Relaxed structures: BaPbPI

In BaPbPI, every Ba atom was replaced by Ca or Sr. Each began in the structure of BaPbPI, and the atoms and the lattice relaxed within its symmetry.

BaPbPI (Pmm2), unstable to distortion according to a learned potential, relaxed in PBE (Quantum ESPRESSO):
{"group": "Pmm2", "cell": {"a": 4.4, "b": 5.235, "c": 8.448}, "sites": [["Ba", "1d", 0.5, 0.5, 0.1195], ["I", "1b", 0, 0.5, 0.8187], ["P", "1c", 0.5, 0, 0.3144], ["Pb", "1a", 0, 0, 0.5112]]}

BaPbPI (Pmm2), unstable to distortion according to a learned potential, relaxed in PBE+D3(BJ) (VASP):
{"group": "Pmm2", "cell": {"a": 4.314, "b": 5.09, "c": 8.469}, "sites": [["Ba", "1d", 0.5, 0.5, 0.1169], ["I", "1b", 0, 0.5, 0.8159], ["P", "1c", 0.5, 0, 0.3155], ["Pb", "1a", 0, 0, 0.5155]]}

CaPbPI (Pmm2), unstable to distortion according to a learned potential, relaxed in PBE+D3(BJ) (VASP):
{"group": "Pmm2", "cell": {"a": 4.184, "b": 4.596, "c": 8.269}, "sites": [["Ca", "1d", 0.5, 0.5, 0.113], ["I", "1b", 0, 0.5, 0.8483], ["P", "1c", 0.5, 0, 0.2972], ["Pb", "1a", 0, 0, 0.5053]]}

SrPbPI (Pmm2), unstable to distortion according to a learned potential, relaxed in PBE (Quantum ESPRESSO):
{"group": "Pmm2", "cell": {"a": 4.336, "b": 4.973, "c": 8.426}, "sites": [["I", "1b", 0, 0.5, 0.8371], ["P", "1c", 0.5, 0, 0.3057], ["Pb", "1a", 0, 0, 0.5046], ["Sr", "1d", 0.5, 0.5, 0.1165]]}

SrPbPI (Pmm2), unstable to distortion according to a learned potential, relaxed in PBE+D3(BJ) (VASP):
{"group": "Pmm2", "cell": {"a": 4.258, "b": 4.835, "c": 8.407}, "sites": [["I", "1b", 0, 0.5, 0.8326], ["P", "1c", 0.5, 0, 0.3075], ["Pb", "1a", 0, 0, 0.5097], ["Sr", "1d", 0.5, 0.5, 0.114]]}

SrPbPI (Pmm2), held on the lattice of BaPbPI, relaxed in PBE (Quantum ESPRESSO):
{"group": "Pmm2", "cell": {"a": 4.4, "b": 5.234, "c": 8.449}, "sites": [["I", "1b", 0, 0.5, 0.8452], ["P", "1c", 0.5, 0, 0.2998], ["Pb", "1a", 0, 0, 0.4976], ["Sr", "1d", 0.5, 0.5, 0.1212]]}

SrPbPI (Pmm2), held on the lattice of BaPbPI, relaxed in PBE+D3(BJ) (VASP):
{"group": "Pmm2", "cell": {"a": 4.314, "b": 5.089, "c": 8.471}, "sites": [["I", "1b", 0, 0.5, 0.8391], ["P", "1c", 0.5, 0, 0.3024], ["Pb", "1a", 0, 0, 0.5037], ["Sr", "1d", 0.5, 0.5, 0.1187]]}
